Relaxed surfaces of In2Ru2O7 (Fd-3m)

Miller indices refer to the conventional cell with roughly a = 10.1 Å. A slab's termination, or an adsorbate's site, needn't be the most stable one. Unless it was free, the lattice is the bulk crystal's, which may come from another functional.

A (110) slab (12 In, 42 O and 12 Ru atoms, net moment 0.2 μB), relaxed in r2SCAN with the first 22 atoms held:
66
Lattice="7.065 0 0 0 9.9862 0 0 0 23.5188" pbc="T T F"
O 3.805 1.248 10.742
O 0.273 8.738 10.742
O 6.822 1.248 10.761
O 3.289 8.738 10.761
In 1.772 2.497 11.01
Ru 5.304 2.497 11.01
Ru 1.772 7.49 11.01
In 5.304 7.49 11.01
O 3.787 3.745 11.259
O 6.803 3.745 11.278
O 0.255 6.241 11.259
O 3.271 6.241 11.278
In 0.007 0 12.776
In 3.54 0 12.776
O 1.774 1.248 12.776
O 5.306 1.626 12.776
O 1.774 4.123 12.776
Ru 0.007 4.993 12.776
Ru 3.54 4.993 12.776
O 5.306 5.863 12.776
O 1.774 8.36 12.776
O 5.306 8.738 12.776
O 3.822 3.739 7.218
O 0.275 6.249 7.221
O 0.037 3.505 7.301
O 3.557 6.48 7.301
Ru 5.278 2.561 7.543
In 1.906 2.561 7.64
Ru 1.74 7.428 7.55
In 5.433 7.425 7.641
O 3.712 1.351 7.768
O 0.182 8.64 7.76
O 2.867 8.839 7.942
O 6.392 1.147 7.952
In 0.061 4.905 9.059
In 3.595 5.078 9.064
Ru 3.459 0.041 9.204
O 1.692 0.975 9.224
O 5.375 3.399 9.246
O 1.833 6.587 9.248
O 5.226 9.011 9.224
Ru 6.995 9.946 9.203
O 1.885 3.843 9.357
O 5.413 6.143 9.357
O 3.787 3.68 14.215
O 6.826 3.712 14.245
O 0.254 6.306 14.216
O 3.293 6.274 14.246
In 1.777 2.614 14.469
In 5.31 7.372 14.469
Ru 5.307 2.503 14.649
Ru 1.775 7.483 14.649
O 3.669 1.275 14.919
O 6.943 1.282 14.906
O 0.137 8.712 14.92
O 3.41 8.705 14.905
In 0.023 5.006 16.062
In 3.555 4.98 16.062
O 1.782 3.824 16.23
O 5.315 6.162 16.23
Ru 0.016 0.014 16.341
O 5.302 3.414 16.303
O 1.77 6.573 16.304
Ru 3.548 9.973 16.34
O 1.78 0.102 16.97
O 5.312 9.885 16.97

A (311) slab (16 In, 56 O and 16 Ru atoms, net moment 4.1 μB), relaxed in r2SCAN with the first 37 atoms held:
88
Lattice="7.065 0 0 -3.5436 11.7149 0 0 0 27.7505" pbc="T T F"
O 0.243 5.1 11.507
O 3.26 5.083 11.499
O -1.777 11.183 11.613
Ru -0.004 3.196 11.989
Ru 3.529 3.196 11.989
O 1.759 7.084 12.024
In -1.776 9.053 11.989
Ru 1.757 9.053 11.989
O 1.755 11.022 11.955
O -1.774 6.923 12.366
O -0.251 1.291 12.472
O 3.798 1.308 12.48
O 1.763 2.825 12.776
O 3.274 8.746 13.224
O 0.258 8.763 13.232
In 1.764 0.534 13.495
Ru 5.297 0.534 13.495
In -0.007 6.391 13.495
In 3.525 6.391 13.495
O -0.273 4.019 13.757
O 3.776 4.036 13.765
O -1.777 9.958 14.213
O 0.236 11.492 14.518
O 3.252 11.475 14.51
O 1.759 5.859 14.624
O 5.295 1.761 15.035
In 1.761 3.729 15
Ru 5.293 3.729 15
O 5.291 5.698 14.966
Ru -0.011 9.587 15
Ru 3.521 9.587 15
O 1.763 1.599 15.377
O -0.258 7.682 15.483
O 3.79 7.699 15.491
O 1.755 9.216 15.788
O -0.255 3.422 16.236
O 3.794 3.439 16.244
O 3.831 7.134 7.295
O 0.219 2.597 7.742
O 3.225 2.959 7.686
In 3.48 5.09 7.841
O 1.853 8.786 8.475
O -0.425 10.303 8.559
Ru 1.666 2.562 8.825
O 5.295 4.681 8.756
Ru 3.521 8.215 8.765
In 5.354 2.625 8.972
Ru 0.032 8.671 9.034
O 1.616 0.671 9.125
O 1.76 4.55 9.091
O 5.294 0.607 9.461
O 0.451 6.865 9.576
O -1.77 8.036 9.637
O 3.336 6.574 9.683
O 3.225 2.397 10.227
O 0.231 2.496 10.235
In 3.406 0.126 10.274
In -1.695 5.83 10.485
Ru 1.724 5.84 10.488
In 3.465 11.704 10.505
O 3.307 9.393 10.639
O 0.172 9.312 10.826
O 5.288 3.625 11.356
In 3.594 1.047 16.359
In 0.008 1.015 16.528
Ru -1.762 6.944 16.548
In 1.832 6.893 16.552
O -0.31 10.516 16.688
O 3.777 10.476 16.939
O 1.757 4.64 17.184
O 3.835 6.036 17.406
O -0.313 6.115 17.579
O 5.238 0.534 17.658
In 1.672 10.111 17.801
O 2.018 0.558 17.913
Ru -0.032 4.235 17.954
Ru 3.574 4.283 17.984
O -1.806 8.303 17.985
Ru -1.604 10.192 18.029
O 1.711 8.093 18.274
O 0.279 2.282 18.415
O 5.355 4.008 18.707
O 3.072 2.816 19.126
O -0.161 10.012 19.224
In -0.097 7.728 19.348
Ru 1.712 1.624 19.497
In 5.287 1.752 19.693
O 1.41 1.026 21.018

A (311) slab (16 In, 56 O and 16 Ru atoms, net moment 4.4 μB), relaxed in r2SCAN with the first 37 atoms held:
88
Lattice="7.065 0 0 -3.5436 11.7149 0 0 0 27.7505" pbc="T T F"
O 0.243 5.1 11.507
O 3.26 5.083 11.499
O -1.777 11.183 11.613
Ru -0.004 3.196 11.989
Ru 3.529 3.196 11.989
O 1.759 7.084 12.024
In -1.776 9.053 11.989
Ru 1.757 9.053 11.989
O 1.755 11.022 11.955
O -1.774 6.923 12.366
O -0.251 1.291 12.472
O 3.798 1.308 12.48
O 1.763 2.825 12.776
O 3.274 8.746 13.224
O 0.258 8.763 13.232
In 1.764 0.534 13.495
Ru 5.297 0.534 13.495
In -0.007 6.391 13.495
In 3.525 6.391 13.495
O -0.273 4.019 13.757
O 3.776 4.036 13.765
O -1.777 9.958 14.213
O 0.236 11.492 14.518
O 3.252 11.475 14.51
O 1.759 5.859 14.624
O 5.295 1.761 15.035
In 1.761 3.729 15
Ru 5.293 3.729 15
O 5.291 5.698 14.966
Ru -0.011 9.587 15
Ru 3.521 9.587 15
O 1.763 1.599 15.377
O -0.258 7.682 15.483
O 3.79 7.699 15.491
O 1.755 9.216 15.788
O -0.255 3.422 16.236
O 3.794 3.439 16.244
O 3.858 7.157 7.299
O 0.219 2.599 7.734
O 3.226 2.958 7.692
In 3.482 5.108 7.848
O 1.819 8.718 8.483
O -0.446 10.303 8.555
Ru 1.66 2.576 8.821
O 5.283 4.666 8.776
Ru 3.52 8.227 8.774
In 5.342 2.619 8.958
Ru 0.023 8.671 9.038
O 1.606 0.681 9.132
O 1.763 4.558 9.079
O 5.285 0.61 9.46
O 0.342 6.819 9.612
O 3.332 6.576 9.667
O -1.787 8.091 9.667
O 3.212 2.406 10.235
O 0.226 2.511 10.23
In 3.396 0.115 10.262
In -1.632 5.89 10.445
Ru 1.727 5.844 10.489
In 3.458 11.705 10.508
O 3.283 9.409 10.629
O 0.178 9.325 10.823
O 5.289 3.578 11.387
In 3.594 1.044 16.359
In 0.007 1.012 16.529
Ru -1.762 6.946 16.546
In 1.831 6.892 16.553
O -0.312 10.517 16.687
O 3.776 10.475 16.936
O 1.757 4.634 17.18
O 3.831 6.04 17.416
O -0.316 6.11 17.571
O 5.237 0.534 17.658
In 1.669 10.109 17.802
O 2.012 0.558 17.912
Ru -0.034 4.235 17.953
Ru 3.576 4.285 17.981
O -1.812 8.302 17.983
Ru -1.606 10.187 18.029
O 1.706 8.092 18.273
O 0.277 2.282 18.417
O 5.353 4.008 18.716
O 3.076 2.813 19.127
O -0.164 10.012 19.223
In -0.099 7.725 19.355
Ru 1.713 1.627 19.493
In 5.288 1.751 19.704
O 1.396 1.031 21.012

A (210) slab (20 In, 70 O and 20 Ru atoms), relaxed in r2SCAN with the first 40 atoms held:
110
Lattice="9.9862 0 0 -4.9931 11.1743 0 0 0 25.43" pbc="T T F"
O 1.248 7.578 10.717
O -1.248 7.094 10.898
In 0 0 11.119
Ru 4.993 0 11.119
Ru -2.497 5.587 11.119
In 2.497 5.587 11.119
O 6.241 4.08 11.339
O 3.745 3.597 11.52
O -3.745 9.499 11.677
O -0.87 9.499 11.677
O 3.367 9.499 11.677
O -1.248 4.226 11.834
O 1.248 3.742 12.015
Ru 2.497 2.236 12.235
In 7.49 2.236 12.235
Ru 0 7.823 12.235
In 4.993 7.823 12.235
O 3.745 0.729 12.455
O 6.241 0.245 12.636
O 0.87 6.147 12.794
O 3.745 6.147 12.794
O 6.62 6.147 12.794
O 1.248 0.875 12.951
O 8.738 0.391 13.132
Ru 0 4.472 13.352
In 4.993 4.472 13.352
In -2.497 10.059 13.352
Ru 2.497 10.059 13.352
O 1.248 8.552 13.572
O -1.248 8.068 13.753
O -0.87 2.796 13.91
O 3.367 2.796 13.91
O 6.241 2.796 13.91
O 3.745 8.698 14.068
O 6.241 8.214 14.249
Ru 0 1.12 14.469
In 4.993 1.12 14.469
Ru -2.497 6.707 14.469
In 2.497 6.707 14.469
O -1.248 5.201 14.689
O 4.713 10.869 6.357
O 2.955 0.189 7.335
O 6.213 0.332 7.334
O 3.494 6.135 7.447
O 6.195 5.66 7.796
O 5.288 8.263 7.849
Ru 4.998 10.036 7.756
In 2.644 4.332 8.008
Ru 7.432 4.323 7.979
In -0.004 10.096 8.007
O 1.362 2.62 8.071
O 8.599 2.83 8.176
O 1.527 8.381 8.336
O -1.233 8.433 8.384
O 6.135 3.112 8.477
Ru 2.504 1.143 8.708
Ru 4.855 6.602 8.695
In 7.335 1.12 8.835
O 3.694 2.571 8.788
In 0.029 6.889 9.072
O 3.682 10.311 9.093
O -3.85 10.684 9.156
O -1.593 5.183 9.337
O 1.168 5.086 9.419
O 4.144 5.009 9.602
O -1.308 10.945 9.675
In 0.054 3.197 9.812
Ru 2.469 8.911 9.888
O 1.326 10.489 9.936
Ru 5.004 3.311 10.037
In -2.438 8.951 10.041
O 3.718 7.398 10.108
O 6.236 6.989 10.279
O 1.618 1.633 10.507
O 8.706 1.617 10.569
O 5.861 1.687 10.597
O 1.346 4.706 14.782
O -4.111 10.611 14.978
O -1.229 10.634 14.953
O 1.571 10.659 15.014
O 6.267 5.306 15.319
In 7.554 3.41 15.522
O 3.746 4.884 15.535
Ru 4.99 8.992 15.563
O 1.328 1.767 15.716
Ru 2.483 3.35 15.717
In -0.016 8.987 15.741
O 8.664 1.292 15.963
O 4.095 7.314 15.998
O -1.571 7.218 16.228
O 1.17 7.187 16.161
O 6.163 1.571 16.406
In 0.066 5.394 16.468
O 3.628 1.892 16.562
In -2.589 11.149 16.571
Ru 2.428 11.126 16.65
O 3.772 9.792 16.839
Ru 4.847 5.754 16.942
O -3.83 9.289 17.133
O -1.233 3.917 17.155
O 1.581 3.963 17.244
O -1.374 9.557 17.431
O 1.358 9.683 17.432
Ru -2.552 8.043 17.608
In 2.657 7.993 17.571
Ru 5.056 2.423 17.688
O 6.191 6.709 17.745
In 0.088 2.292 17.791
O 5.264 4.133 17.971
O 3.485 6.215 18.219

A (100) slab (12 In, 42 O and 12 Ru atoms), relaxed in r2SCAN with the first 33 atoms held:
66
Lattice="7.065 0 0 -0.0074 7.065 0 0 0 30.6475" pbc="T T F"
Ru 0 0 12.203
Ru 3.532 0 12.203
In -0.004 3.532 12.203
In 3.529 3.532 12.203
O 5.299 0 13.073
O 0.247 1.518 13.451
O 3.263 1.499 13.451
O 5.295 3.532 13.451
O 3.278 5.547 13.451
O 0.262 5.566 13.451
O 1.763 3.532 13.83
Ru 1.764 1.766 14.7
In 5.297 1.766 14.7
Ru 1.761 5.299 14.7
In 5.293 5.299 14.7
O 1.766 0 15.57
O 5.299 0 15.948
O 0.265 2.034 15.948
O 3.282 2.015 15.948
O 3.26 5.031 15.948
O 0.243 5.05 15.948
O 5.295 3.532 16.326
In 0 0 17.196
In 3.532 0 17.196
Ru -0.004 3.532 17.196
Ru 3.529 3.532 17.196
O 1.763 3.532 18.066
O 1.766 0 18.444
O 3.798 2.034 18.444
O 6.814 2.015 18.444
O 6.792 5.031 18.444
O 3.776 5.05 18.444
O 5.299 0 18.823
In 0.022 7.043 7.709
O 6.834 5.047 8.448
O 7.05 1.964 8.531
O 1.94 7.037 8.572
O 3.801 4.595 8.67
O 5.256 0.021 9.007
Ru 5.258 5.235 9.578
Ru 5.437 1.793 9.708
In 1.908 5.308 9.711
In 1.721 1.628 9.856
O 5.42 3.508 10.58
O 3.762 1.542 10.852
O 1.754 3.532 10.896
O 6.815 1.509 11.006
O 3.817 5.51 11.015
O 6.759 5.605 10.964
O 1.772 0.008 11.401
In 1.828 1.852 19.579
In 1.789 5.194 19.607
Ru 5.264 5.34 19.692
Ru 5.287 1.755 19.769
O 5.379 3.576 20.447
O 1.632 3.485 20.803
O 3.667 5.684 20.836
O 6.891 5.741 20.771
O 3.695 1.419 20.859
O 6.574 1.502 21.317
In 6.96 3.569 21.923
O 1.681 0.117 22.035
Ru 3.543 0.016 22.098
Ru 6.956 6.76 22.365
O 5.144 6.755 22.874
O 0.176 5.097 23.285

A (110) slab with H added as an adsorbate (1 H, 12 In, 42 O and 12 Ru atoms, net moment 1 μB), relaxed in r2SCAN with the first 16 atoms held:
67
Lattice="7.065 0 0 0 9.9862 0 0 0 25.5526" pbc="T T F"
O 7.056 3.78 6.12
O 3.751 3.851 6.142
Ru 5.316 2.683 6.339
In 1.838 2.65 6.457
O 6.616 1.249 6.554
O 3.808 1.363 6.574
Ru 3.57 0.097 8.006
Ru 6.979 0.084 8.01
O 1.74 0.94 7.952
In 0.056 5.111 8.001
In 3.495 5.176 8.035
O 1.77 6.593 7.963
O 5.276 9.25 8.022
O 5.456 3.355 8.052
O 5.31 6.191 8.069
O 1.821 3.846 8.182
O 6.82 1.202 9.533
O 3.763 1.288 9.453
O 0.262 8.733 9.456
O 3.271 8.768 9.498
Ru 1.778 7.466 9.705
In 5.307 7.521 9.671
In 1.764 2.504 9.796
Ru 5.301 2.455 9.794
O 3.872 3.786 9.987
O 0.236 6.252 10.04
O 6.791 3.656 10.133
O 3.333 6.314 10.1
O 1.787 4.112 11.432
O 1.777 1.143 11.507
O 5.267 1.473 11.523
Ru 3.581 4.967 11.517
Ru 7.049 4.976 11.522
O 5.321 8.653 11.522
O 5.31 5.805 11.641
O 1.791 8.259 11.602
In 0.06 9.808 11.56
In 3.519 9.825 11.61
O 3.802 3.532 12.784
O 6.815 3.695 12.946
In 1.772 2.572 13.064
O 0.222 6.228 13.091
O 3.329 6.142 13.153
Ru 5.31 2.42 13.268
In 5.314 7.416 13.289
Ru 1.78 7.413 13.475
O 3.798 1.139 13.602
O 6.89 1.271 13.615
O 3.354 8.637 13.726
O 0.247 8.711 13.655
O 1.788 3.657 14.808
O 5.23 3.554 14.916
In 0.061 4.968 14.956
Ru 3.68 0.051 15.146
Ru 7.06 0.108 15.127
In 3.447 5.034 15.099
O 5.323 6.32 15.232
O 1.744 6.472 15.176
O 5.367 9.197 15.314
O 1.839 0.646 15.44
H 5.381 7.037 15.883
O 4.001 1.432 16.493
O 6.805 1.461 16.48
In 1.811 2.564 16.622
Ru 5.33 2.797 16.669
O 3.597 3.923 16.924
O 6.919 3.942 16.871

A (110) slab with H added as an adsorbate (1 H, 12 In, 42 O and 12 Ru atoms, net moment 1 μB), relaxed in r2SCAN with the first 16 atoms held:
67
Lattice="7.065 0 0 0 9.9862 0 0 0 25.5526" pbc="T T F"
O 7.056 3.78 6.12
O 3.751 3.851 6.142
Ru 5.316 2.683 6.339
In 1.838 2.65 6.457
O 6.616 1.249 6.554
O 3.808 1.363 6.574
Ru 3.57 0.097 8.006
Ru 6.979 0.084 8.01
O 1.74 0.94 7.952
In 0.056 5.111 8.001
In 3.495 5.176 8.035
O 1.77 6.593 7.963
O 5.276 9.25 8.022
O 5.456 3.355 8.052
O 5.31 6.191 8.069
O 1.821 3.846 8.182
O 0.256 8.715 9.427
O 3.774 1.284 9.451
O 3.28 8.775 9.506
O 6.804 1.171 9.574
Ru 1.779 7.472 9.685
In 5.325 7.48 9.728
In 1.785 2.516 9.811
Ru 5.302 2.457 9.795
O 3.835 3.737 10.046
O 0.276 6.237 10
O 6.819 3.641 10.137
O 3.309 6.295 10.052
O 5.329 5.826 11.423
O 1.806 1.183 11.525
O 1.803 4.15 11.515
Ru 3.596 5.02 11.517
Ru 7.055 4.998 11.495
O 5.162 1.569 11.555
O 1.756 8.296 11.563
O 5.329 8.675 11.576
In 0.085 9.805 11.59
In 3.511 9.819 11.577
O 6.795 3.697 12.941
O 3.851 3.734 13.007
O 0.24 6.274 12.982
O 3.35 6.282 13.015
In 1.802 2.619 13.092
Ru 5.316 2.447 13.307
Ru 1.787 7.44 13.427
In 5.329 7.535 13.463
O 6.866 1.197 13.557
O 3.278 8.768 13.645
O 3.704 1.33 13.729
O 0.276 8.708 13.69
O 1.714 3.675 14.862
In 0.018 5.041 14.899
O 5.463 3.366 15.013
In 3.514 5.018 14.99
O 5.298 6.143 15.041
Ru 0.003 0.14 15.119
O 1.785 6.442 15.096
O 5.343 9.271 15.063
Ru 3.635 0.073 15.157
O 1.81 0.616 15.509
O 4.012 1.256 16.643
O 6.802 1.514 16.563
In 1.829 2.548 16.644
Ru 5.271 2.648 16.742
O 3.608 3.812 16.859
O 6.984 4.081 17
H 6.912 4.703 17.732

A (110) slab with H added as an adsorbate (1 H, 12 In, 42 O and 12 Ru atoms, net moment 1 μB), relaxed in r2SCAN with the first 16 atoms held:
67
Lattice="7.065 0 0 0 9.9862 0 0 0 25.5526" pbc="T T F"
O 7.056 3.78 6.12
O 3.751 3.851 6.142
Ru 5.316 2.683 6.339
In 1.838 2.65 6.457
O 6.616 1.249 6.554
O 3.808 1.363 6.574
Ru 3.57 0.097 8.006
Ru 6.979 0.084 8.01
O 1.74 0.94 7.952
In 0.056 5.111 8.001
In 3.495 5.176 8.035
O 1.77 6.593 7.963
O 5.276 9.25 8.022
O 5.456 3.355 8.052
O 5.31 6.191 8.069
O 1.821 3.846 8.182
O 3.765 1.301 9.447
O 0.243 8.711 9.439
O 3.26 8.789 9.504
O 6.811 1.182 9.551
Ru 1.775 7.474 9.69
In 5.324 7.491 9.717
In 1.768 2.501 9.8
Ru 5.301 2.46 9.788
O 3.867 3.777 10.007
O 0.272 6.226 10.03
O 6.811 3.64 10.147
O 3.334 6.322 10.058
O 1.775 1.174 11.523
O 5.247 1.545 11.533
O 1.819 4.124 11.475
Ru 0.014 4.971 11.528
Ru 3.611 5.015 11.488
O 5.35 5.839 11.538
O 1.751 8.289 11.57
O 5.304 8.664 11.57
In 0.051 9.812 11.569
In 3.484 9.805 11.632
O 3.881 3.706 12.901
O 6.848 3.648 13.006
O 0.316 6.186 13.026
O 3.349 6.274 13.021
In 1.849 2.61 13.086
Ru 5.329 2.431 13.281
Ru 1.784 7.423 13.436
In 5.347 7.436 13.393
O 6.806 1.141 13.577
O 3.717 1.252 13.614
O 0.218 8.639 13.656
O 3.249 8.759 13.677
O 1.888 3.674 14.854
In 3.572 5.045 14.927
O 5.178 3.329 14.999
O 5.373 6.115 15.021
Ru 6.995 0.044 15.096
In 0.114 5.029 15.052
O 1.833 6.454 15.133
Ru 3.591 0.103 15.154
O 5.264 9.23 15.189
O 1.752 0.625 15.396
O 6.686 1.344 16.502
O 3.802 1.503 16.613
In 1.693 2.508 16.615
Ru 5.345 2.662 16.713
O 7.048 3.848 16.892
O 3.689 4.088 16.985
H 3.788 4.706 17.716

A (110) slab (12 In, 42 O and 12 Ru atoms), relaxed in r2SCAN with the first 16 atoms held:
66
Lattice="7.065 0 0 0 9.9862 0 0 0 25.5526" pbc="T T F"
O 7.056 3.78 6.12
O 3.751 3.851 6.142
Ru 5.316 2.683 6.339
In 1.838 2.65 6.457
O 6.616 1.249 6.554
O 3.808 1.363 6.574
Ru 3.57 0.097 8.006
Ru 6.979 0.084 8.01
O 1.74 0.94 7.952
In 0.056 5.111 8.001
In 3.495 5.176 8.035
O 1.77 6.593 7.963
O 5.276 9.25 8.022
O 5.456 3.355 8.052
O 5.31 6.191 8.069
O 1.821 3.846 8.182
O 6.83 1.228 9.511
O 3.787 1.27 9.473
O 0.249 8.745 9.469
O 3.276 8.763 9.492
Ru 1.773 7.471 9.694
In 5.302 7.482 9.728
In 1.77 2.512 9.806
Ru 5.305 2.466 9.784
O 3.847 3.765 10
O 0.246 6.255 10.028
O 6.787 3.681 10.127
O 3.309 6.307 10.077
O 1.77 1.161 11.508
O 5.386 1.513 11.533
O 1.765 4.127 11.474
Ru 3.57 4.984 11.511
Ru 7.032 5.002 11.522
O 5.3 5.839 11.538
In 0.062 9.804 11.544
O 1.793 8.271 11.572
O 5.31 8.658 11.587
In 3.482 9.788 11.623
O 3.813 3.547 12.777
O 6.758 3.738 13.003
O 0.23 6.284 13.017
In 1.779 2.598 13.087
O 3.275 6.153 13.086
Ru 5.312 2.428 13.252
In 5.302 7.461 13.42
Ru 1.784 7.419 13.455
O 3.762 1.156 13.553
O 0.343 8.77 13.637
O 6.933 1.315 13.674
O 3.304 8.667 13.711
O 1.762 3.761 14.786
O 5.055 3.318 14.953
In 0.025 5.082 14.986
O 5.394 9.284 15.001
Ru 0.06 0.117 15.115
Ru 3.676 0.068 15.133
In 3.486 5.059 15.137
O 5.287 6.143 15.054
O 1.749 6.509 15.167
O 1.88 0.734 15.463
O 6.833 1.424 16.515
O 4.148 1.227 16.59
In 1.676 2.674 16.607
Ru 5.304 2.685 16.69
O 6.88 3.917 16.831
O 3.501 3.786 16.938

A (331) slab (20 In, 70 O and 20 Ru atoms, net moment 2 μB), relaxed in r2SCAN+rVV10 with the first 44 atoms held:
110
Lattice="7.0461 0 0 -3.5185 15.3473 0 0 0 26.5927" pbc="T T F"
O 3.776 4.904 11.135
O -0.239 2.368 11.228
O 3.794 2.364 11.21
In 1.768 3.636 11.182
Ru 5.291 3.636 11.182
O -0.257 4.908 11.153
In 0.009 11.31 11.182
In 3.532 11.31 11.182
O -1.752 10.098 11.467
O 1.771 9.735 11.553
O -3.248 15.288 11.782
O -0.235 15.292 11.8
O 5.294 7.312 12.125
Ru 0.009 6.464 12.325
Ru 3.532 6.464 12.325
Ru -1.75 14.137 12.325
In 1.773 14.137 12.325
O 1.771 5.615 12.525
O 3.78 12.982 12.849
O -0.252 12.986 12.867
O 5.294 3.192 13.096
O 1.771 2.829 13.182
O 0.257 10.559 13.421
O 3.271 10.563 13.439
In 0.009 1.617 13.468
In 3.532 1.617 13.468
O 0.275 8.019 13.496
O 3.289 8.023 13.514
In -1.75 9.291 13.468
Ru 1.773 9.291 13.468
O 1.771 0.043 13.839
O 5.294 0.406 13.753
O -0.235 5.6 14.086
O 3.798 5.596 14.068
O 1.775 12.967 14.411
In 1.773 4.445 14.611
Ru 5.296 4.445 14.611
Ru 0.014 12.119 14.611
Ru 3.537 12.119 14.611
O -1.748 11.27 14.811
O 3.78 3.29 15.135
O -0.252 3.294 15.153
O 1.775 8.847 15.382
O -1.748 8.484 15.468
O 3.786 4.267 7.334
O 0.028 4.097 7.396
O -2.367 12.588 7.648
Ru 5.281 3.096 7.835
In 1.888 3.143 7.905
O 3.729 1.978 8.346
O 6.423 1.742 8.454
O 1.811 7.27 8.488
O 5.336 6.92 8.699
O -0.353 14.732 8.67
In 0.066 5.791 8.922
In 3.545 5.873 8.928
Ru -1.575 13.334 8.924
In 1.687 13.594 9.027
O 0.033 12.3 9.112
O 3.68 14.437 9.054
O 5.399 4.177 9.332
O 1.847 4.656 9.364
O 0.211 9.581 9.528
O 3.323 9.751 9.531
O 1.687 1.74 9.73
Ru 1.781 8.588 9.891
Ru -0.075 0.804 9.985
Ru 3.45 0.909 9.963
In -1.759 8.515 10.033
O 5.198 0.027 10.275
O 0.363 7.324 10.619
O 3.265 7.41 10.624
O -1.858 12.765 10.734
O 1.862 12.532 10.949
In 0.042 7.332 15.615
O 0.234 0.86 15.728
O 3.305 0.871 15.744
In 3.512 7.296 15.745
O -0.214 13.689 15.747
O 3.779 13.709 15.71
Ru -1.743 14.958 15.831
In 1.782 14.965 15.805
O 1.718 6.085 16.039
O 5.326 5.75 16.192
O 0.239 11.133 16.306
O 3.273 11.21 16.346
O 1.786 3.272 16.638
In -1.758 10.183 16.806
Ru -0.034 2.46 16.861
Ru 3.598 2.467 16.854
Ru 1.765 10.107 17.014
O 5.296 1.682 17.112
O 0.141 8.852 17.491
O 3.416 8.987 17.513
O 1.797 13.969 17.717
O -1.733 14.432 17.68
In 0.019 12.844 17.797
In 3.602 12.904 17.783
In 1.774 5.075 17.93
O -0.251 3.957 17.998
O 3.83 4.018 18.032
Ru 5.318 5.238 18.041
O 3.649 6.51 18.037
O -1.736 11.734 18.255
O 1.699 11.292 18.435
O -0.072 6.291 18.583
Ru 3.548 8.047 19.184
Ru 0.02 8.071 19.242
O -1.765 8.297 19.837
O 1.816 8.143 19.853

A (110) slab (20 In, 70 O and 20 Ru atoms), relaxed in r2SCAN+rVV10 with the first 34 atoms held:
110
Lattice="7.0461 0 0 0 9.9583 0 0 0 32.0353" pbc="T T F"
O 3.794 1.245 13.992
O 6.807 1.245 14.011
O 0.27 8.714 13.992
O 3.284 8.714 14.011
In 1.768 2.49 14.256
Ru 5.291 2.49 14.256
Ru 1.768 7.469 14.256
In 5.291 7.469 14.256
O 3.776 3.734 14.502
O 6.789 3.734 14.52
O 0.253 6.224 14.502
O 3.266 6.224 14.52
In 0.009 0 16.018
In 3.532 0 16.018
O 1.771 1.245 16.018
O 5.294 1.618 16.018
O 1.771 4.107 16.018
Ru 0.009 4.979 16.018
Ru 3.532 4.979 16.018
O 5.294 5.851 16.018
O 1.771 8.34 16.018
O 5.294 8.714 16.018
O 3.798 3.734 17.515
O 6.812 3.734 17.534
O 0.275 6.224 17.515
O 3.289 6.224 17.534
In 1.773 2.49 17.779
Ru 5.296 2.49 17.779
Ru 1.773 7.469 17.779
In 5.296 7.469 17.779
O 3.78 1.245 18.025
O 6.794 1.245 18.043
O 0.257 8.714 18.025
O 3.271 8.714 18.043
O 0.175 6.068 7.409
O 3.457 6.183 7.425
In 5.374 7.139 7.358
O 3.704 3.416 7.588
O 6.905 3.355 7.651
Ru 5.286 3.235 8.343
Ru 3.517 5.03 8.847
O 5.28 1.349 8.862
Ru 0.004 4.982 8.887
O 5.262 8.7 8.874
O 1.793 4.28 9.036
O 1.75 8.474 8.974
O 1.739 1.206 9.105
O 5.309 5.865 9.184
In 0.049 9.911 9.234
In 3.445 9.92 9.239
O 0.294 6.264 10.333
O 3.249 6.308 10.303
O 6.901 3.745 10.55
O 3.771 3.833 10.533
In 1.826 2.645 10.605
Ru 1.762 7.486 10.628
Ru 5.295 2.508 10.675
In 5.28 7.456 10.736
O 6.631 1.18 11.03
O 3.799 1.283 11.012
O 0.168 8.64 11.057
O 3.338 8.659 11.065
O 1.783 6.579 12.438
Ru 3.526 0.011 12.524
Ru 7.033 0.001 12.528
O 1.752 0.82 12.49
O 5.306 3.36 12.458
O 1.784 3.703 12.506
In 0.023 4.967 12.464
In 3.529 4.971 12.49
O 5.291 6.216 12.489
O 5.28 9.122 12.612
O 5.308 9.122 19.424
Ru 0.015 0.011 19.511
Ru 3.555 0.001 19.507
O 1.789 0.82 19.546
O 1.757 3.703 19.529
In 0.013 4.971 19.546
O 5.296 6.216 19.546
O 5.282 3.36 19.577
In 3.518 4.967 19.572
O 1.759 6.579 19.597
O 3.956 1.18 21.006
O 6.788 1.283 21.024
O 3.373 8.64 20.978
O 0.204 8.659 20.97
In 5.308 7.456 21.3
Ru 5.292 2.508 21.361
In 1.716 2.645 21.43
Ru 1.779 7.486 21.407
O 3.687 3.745 21.485
O 6.817 3.833 21.503
O 0.292 6.308 21.732
O 3.247 6.264 21.702
In 0.096 9.92 22.797
In 3.493 9.911 22.801
O 1.802 1.206 22.93
O 5.278 5.865 22.851
O 1.748 4.28 23
Ru 3.537 4.982 23.148
O 1.791 8.474 23.062
O 5.308 1.349 23.174
Ru 0.024 5.03 23.188
O 5.326 8.7 23.161
Ru 5.301 3.235 23.693
O 3.683 3.355 24.385
O 6.884 3.416 24.447
O 3.365 6.068 24.626
O 0.084 6.183 24.61
In 5.213 7.139 24.678
